Relaxed structures: P-3m1 BaMg2P2(0001) on F-43m SiGe(110)

8 cells of BaMg2P2(0001) on 6 of SiGe(110), with [1-100] along [1-10]; the film is strained by +3.8% and −4.7% in the plane and +0.5% along its normal. The learned potential PET-MAD placed the film on the substrate, for up to three pairs of terminations. DFT then relaxed up to 6 Å on each side of the interface, with the rest of the substrate held and the rest of the film rigid, and the same atoms of each slab alone.

The interface (24 Ba, 72 Ge, 12 H, 48 Mg, 48 P and 72 Si atoms), relaxed in r2SCAN+rVV10:
276
Lattice="7.8213 0 0 0 16.5915 0 0 0 60.48" pbc="T T F"
H 1.962 3.64 7.325
H 5.872 3.64 7.325
H 1.962 9.171 7.325
H 5.872 9.171 7.325
H 1.962 14.701 7.325
H 5.872 14.701 7.325
H 0.014 0.519 7.355
H 3.924 0.519 7.355
H 0.014 6.05 7.355
H 3.924 6.05 7.355
H 0.014 11.581 7.355
H 3.924 11.581 7.355
Si 0.007 1.399 8.563
Si 3.918 1.399 8.563
Ge 1.963 2.748 8.578
Ge 5.874 2.748 8.578
Si 0.007 6.929 8.563
Si 3.918 6.929 8.563
Ge 1.963 8.278 8.578
Ge 5.874 8.278 8.578
Si 0.007 12.46 8.563
Si 3.918 12.46 8.563
Ge 1.963 13.809 8.578
Ge 5.874 13.809 8.578
Ge 0.007 0.002 10.498
Ge 3.918 0.002 10.498
Si 1.961 4.153 10.497
Si 5.872 4.153 10.497
Ge 0.007 5.533 10.498
Ge 3.918 5.533 10.498
Si 1.961 9.684 10.497
Si 5.872 9.684 10.497
Ge 0.007 11.063 10.498
Ge 3.918 11.063 10.498
Si 1.961 15.214 10.497
Si 5.872 15.214 10.497
Si 0.003 1.384 12.45
Si 3.913 1.384 12.45
Ge 1.959 2.767 12.452
Ge 5.87 2.767 12.452
Si 0.003 6.914 12.45
Si 3.913 6.914 12.45
Ge 1.959 8.297 12.452
Ge 5.87 8.297 12.452
Si 0.003 12.445 12.45
Si 3.913 12.445 12.45
Ge 1.959 13.828 12.452
Ge 5.87 13.828 12.452
Ge 0 0 14.406
Ge 3.911 0 14.406
Si 1.955 4.148 14.406
Si 5.866 4.148 14.406
Ge 0 5.53 14.406
Ge 3.911 5.53 14.406
Si 1.955 9.678 14.406
Si 5.866 9.678 14.406
Ge 0 11.061 14.406
Ge 3.911 11.061 14.406
Si 1.955 15.209 14.406
Si 5.866 15.209 14.406
Si 0 1.383 16.361
Si 3.911 1.383 16.361
Ge 1.955 2.765 16.361
Ge 5.866 2.765 16.361
Si 0 6.913 16.361
Si 3.911 6.913 16.361
Ge 1.955 8.296 16.361
Ge 5.866 8.296 16.361
Si 0 12.444 16.361
Si 3.911 12.444 16.361
Ge 1.955 13.826 16.361
Ge 5.866 13.826 16.361
Ge 0 0 18.317
Ge 3.911 0 18.317
Si 1.955 4.148 18.317
Si 5.866 4.148 18.317
Ge 0 5.53 18.317
Ge 3.911 5.53 18.317
Si 1.955 9.678 18.317
Si 5.866 9.678 18.317
Ge 0 11.061 18.317
Ge 3.911 11.061 18.317
Si 1.955 15.209 18.317
Si 5.866 15.209 18.317
Si 0 1.383 20.272
Si 3.911 1.383 20.272
Ge 1.955 2.765 20.272
Ge 5.866 2.765 20.272
Si 0 6.913 20.272
Si 3.911 6.913 20.272
Ge 1.955 8.296 20.272
Ge 5.866 8.296 20.272
Si 0 12.444 20.272
Si 3.911 12.444 20.272
Ge 1.955 13.826 20.272
Ge 5.866 13.826 20.272
Ge 0 0 22.227
Ge 3.911 0 22.227
Si 1.955 4.148 22.227
Si 5.866 4.148 22.227
Ge 0 5.53 22.227
Ge 3.911 5.53 22.227
Si 1.955 9.678 22.227
Si 5.866 9.678 22.227
Ge 0 11.061 22.227
Ge 3.911 11.061 22.227
Si 1.955 15.209 22.227
Si 5.866 15.209 22.227
Si 0 1.383 24.183
Si 3.911 1.383 24.183
Ge 1.955 2.765 24.183
Ge 5.866 2.765 24.183
Si 0 6.913 24.183
Si 3.911 6.913 24.183
Ge 1.955 8.296 24.183
Ge 5.866 8.296 24.183
Si 0 12.444 24.183
Si 3.911 12.444 24.183
Ge 1.955 13.826 24.183
Ge 5.866 13.826 24.183
Si 1.966 4.155 26.098
Ge 0.002 5.496 26.098
Ge 3.915 5.532 26.126
Si 5.862 9.676 26.131
Ge 3.907 11.063 26.131
Ge 7.814 11.055 26.129
Ge 3.913 16.559 26.108
Ge 7.8 16.586 26.114
Si 5.861 4.114 26.212
Si 1.951 9.652 26.225
Si 1.931 15.194 26.182
Si 5.867 15.187 26.206
Si 3.87 1.372 28.035
Ge 1.951 2.774 28.01
Ge 5.891 8.159 28.033
Si 3.927 12.489 28.043
Si 0.041 1.353 28.061
Si 0.038 6.831 28.072
Si 3.889 6.861 28.107
Si 7.713 12.441 28.071
Ge 5.872 2.726 28.234
Ge 1.918 13.768 28.158
Ge 1.944 8.282 28.262
Ge 5.832 13.916 28.301
Si 5.968 9.919 29.557
Ge 0.05 5.313 29.859
Ge 3.998 11.094 29.931
Ge 3.793 0.04 29.96
Ge 0.149 0.078 30.042
Si 2.019 4.005 30.038
Ge 3.851 5.593 30.099
Si 1.984 9.827 30.195
Ge 0.035 11.27 30.164
Si 1.915 15.041 30.208
Si 5.789 4.161 30.281
Si 5.888 15.554 30.316
Mg 7.166 13.256 32.025
Mg 7.494 1.329 32.222
Mg 3.421 7.219 32.197
Mg 3.019 3.255 32.316
Mg 7.032 9.602 32.326
Mg 3.538 11.836 32.283
P 1.922 13.927 32.323
Mg 7.394 5.575 32.422
Mg 3.353 16.083 32.448
P 5.828 3.332 32.47
P 1.985 9.489 32.524
P 5.92 15.554 32.712
P 5.901 7.495 33.177
P 1.99 5.423 33.433
P 5.883 11.624 33.501
P 1.985 1.278 33.551
Ba 4.571 5.386 35.141
Ba 0.619 15.676 35.09
Ba 4.583 1.321 35.209
Ba 0.656 7.553 35.166
Ba 4.496 9.486 35.152
Ba 0.63 11.588 35.199
Ba 4.611 13.766 35.216
Ba 0.634 3.376 35.266
P 7.136 1.266 37.289
P 3.226 3.34 37.289
P 7.136 5.414 37.289
P 3.226 7.488 37.289
P 7.136 9.562 37.289
P 3.226 11.636 37.289
P 7.136 13.71 37.289
P 3.226 15.784 37.289
Mg 1.881 1.265 38.055
Mg 5.792 3.339 38.055
Mg 1.881 5.413 38.055
Mg 5.792 7.487 38.055
Mg 1.881 9.561 38.055
Mg 5.792 11.635 38.055
Mg 1.881 13.709 38.055
Mg 5.792 15.783 38.055
Mg 7.163 1.265 39.907
Mg 3.252 3.339 39.907
Mg 7.163 5.413 39.907
Mg 3.252 7.487 39.907
Mg 7.163 9.561 39.907
Mg 3.252 11.635 39.907
Mg 7.163 13.709 39.907
Mg 3.252 15.783 39.907
P 1.908 1.265 40.673
P 5.819 3.339 40.673
P 1.908 5.413 40.673
P 5.819 7.487 40.673
P 1.908 9.561 40.673
P 5.819 11.635 40.673
P 1.908 13.709 40.673
P 5.819 15.783 40.673
Ba 4.522 1.266 42.787
Ba 0.611 3.34 42.787
Ba 4.522 5.414 42.787
Ba 0.611 7.488 42.787
Ba 4.522 9.562 42.787
Ba 0.611 11.635 42.787
Ba 4.522 13.709 42.787
Ba 0.611 15.783 42.787
P 7.136 1.266 44.902
P 3.226 3.34 44.902
P 7.136 5.414 44.902
P 3.226 7.488 44.902
P 7.136 9.562 44.902
P 3.226 11.636 44.902
P 7.136 13.71 44.902
P 3.226 15.784 44.902
Mg 1.881 1.265 45.668
Mg 5.792 3.339 45.668
Mg 1.881 5.413 45.668
Mg 5.792 7.487 45.668
Mg 1.881 9.561 45.668
Mg 5.792 11.635 45.668
Mg 1.881 13.709 45.668
Mg 5.792 15.783 45.668
Mg 7.163 1.265 47.52
Mg 3.252 3.339 47.52
Mg 7.163 5.413 47.52
Mg 3.252 7.487 47.52
Mg 7.163 9.561 47.52
Mg 3.252 11.635 47.52
Mg 7.163 13.709 47.52
Mg 3.252 15.783 47.52
P 1.908 1.265 48.286
P 5.819 3.339 48.286
P 1.908 5.413 48.286
P 5.819 7.487 48.286
P 1.908 9.561 48.286
P 5.819 11.635 48.286
P 1.908 13.709 48.286
P 5.819 15.783 48.286
Ba 4.497 1.267 50.384
Ba 0.587 3.341 50.384
Ba 4.497 5.415 50.384
Ba 0.587 7.489 50.384
Ba 4.497 9.563 50.384
Ba 0.587 11.637 50.384
Ba 4.497 13.71 50.384
Ba 0.587 15.784 50.384
P 7.103 1.263 52.575
P 3.193 3.337 52.575
P 7.103 5.411 52.575
P 3.193 7.485 52.575
P 7.103 9.559 52.575
P 3.193 11.633 52.575
P 7.103 13.707 52.575
P 3.193 15.78 52.575
Mg 1.845 1.263 53.14
Mg 5.756 3.337 53.14
Mg 1.845 5.411 53.14
Mg 5.756 7.485 53.14
Mg 1.845 9.559 53.14
Mg 5.756 11.633 53.14
Mg 1.845 13.706 53.14
Mg 5.756 15.78 53.14

The strained slab of P-3m1 BaMg2P2(0001) alone (24 Ba, 48 Mg and 48 P atoms), relaxed in r2SCAN+rVV10:
120
Lattice="7.8213 0 0 0 16.5915 0 0 0 34.56" pbc="T T F"
Mg 7.177 1.227 6.915
Mg 3.266 3.301 6.915
Mg 7.177 5.375 6.915
Mg 3.266 7.449 6.915
Mg 7.177 9.523 6.915
Mg 3.266 11.597 6.915
Mg 7.177 13.671 6.915
Mg 3.266 15.745 6.915
P 1.926 1.227 7.491
P 5.836 3.301 7.491
P 1.926 5.375 7.491
P 5.836 7.449 7.491
P 1.926 9.523 7.491
P 5.836 11.597 7.491
P 1.926 13.671 7.491
P 5.836 15.745 7.491
Ba 4.532 1.227 9.667
Ba 0.622 3.301 9.667
Ba 4.532 5.375 9.667
Ba 0.622 7.449 9.667
Ba 4.532 9.523 9.667
Ba 0.622 11.597 9.667
Ba 4.532 13.671 9.667
Ba 0.622 15.745 9.667
P 7.11 1.228 11.779
P 3.199 3.302 11.779
P 7.11 5.376 11.779
P 3.199 7.45 11.779
P 7.11 9.524 11.779
P 3.199 11.598 11.779
P 7.11 13.672 11.779
P 3.199 15.746 11.779
Mg 1.854 1.227 12.545
Mg 5.765 3.301 12.545
Mg 1.854 5.375 12.545
Mg 5.765 7.448 12.545
Mg 1.854 9.522 12.545
Mg 5.765 11.596 12.545
Mg 1.854 13.67 12.545
Mg 5.765 15.744 12.545
Mg 7.136 1.227 14.397
Mg 3.226 3.301 14.397
Mg 7.136 5.375 14.397
Mg 3.226 7.449 14.397
Mg 7.136 9.523 14.397
Mg 3.226 11.596 14.397
Mg 7.136 13.67 14.397
Mg 3.226 15.744 14.397
P 1.882 1.227 15.163
P 5.792 3.301 15.163
P 1.882 5.375 15.163
P 5.792 7.449 15.163
P 1.882 9.523 15.163
P 5.792 11.596 15.163
P 1.882 13.67 15.163
P 5.792 15.744 15.163
Ba 4.495 1.227 17.278
Ba 0.585 3.301 17.278
Ba 4.495 5.375 17.278
Ba 0.585 7.449 17.278
Ba 4.495 9.523 17.278
Ba 0.585 11.597 17.278
Ba 4.495 13.671 17.278
Ba 0.585 15.745 17.278
P 7.11 1.228 19.392
P 3.199 3.302 19.392
P 7.11 5.376 19.392
P 3.199 7.45 19.392
P 7.11 9.524 19.392
P 3.199 11.598 19.392
P 7.11 13.672 19.392
P 3.199 15.746 19.392
Mg 1.854 1.227 20.158
Mg 5.765 3.301 20.158
Mg 1.854 5.375 20.158
Mg 5.765 7.448 20.158
Mg 1.854 9.522 20.158
Mg 5.765 11.596 20.158
Mg 1.854 13.67 20.158
Mg 5.765 15.744 20.158
Mg 7.136 1.227 22.01
Mg 3.226 3.301 22.01
Mg 7.136 5.375 22.01
Mg 3.226 7.449 22.01
Mg 7.136 9.523 22.01
Mg 3.226 11.596 22.01
Mg 7.136 13.67 22.01
Mg 3.226 15.744 22.01
P 1.882 1.227 22.777
P 5.792 3.301 22.777
P 1.882 5.375 22.777
P 5.792 7.449 22.777
P 1.882 9.523 22.777
P 5.792 11.596 22.777
P 1.882 13.67 22.777
P 5.792 15.744 22.777
Ba 4.471 1.228 24.875
Ba 0.56 3.303 24.875
Ba 4.471 5.376 24.875
Ba 0.56 7.45 24.875
Ba 4.471 9.524 24.875
Ba 0.56 11.598 24.875
Ba 4.471 13.672 24.875
Ba 0.56 15.746 24.875
P 7.077 1.225 27.065
P 3.166 3.299 27.065
P 7.077 5.372 27.065
P 3.166 7.446 27.065
P 7.077 9.52 27.065
P 3.166 11.594 27.065
P 7.077 13.668 27.065
P 3.166 15.742 27.065
Mg 1.818 1.224 27.63
Mg 5.729 3.298 27.63
Mg 1.818 5.372 27.63
Mg 5.729 7.446 27.63
Mg 1.818 9.52 27.63
Mg 5.729 11.594 27.63
Mg 1.818 13.668 27.63
Mg 5.729 15.742 27.63
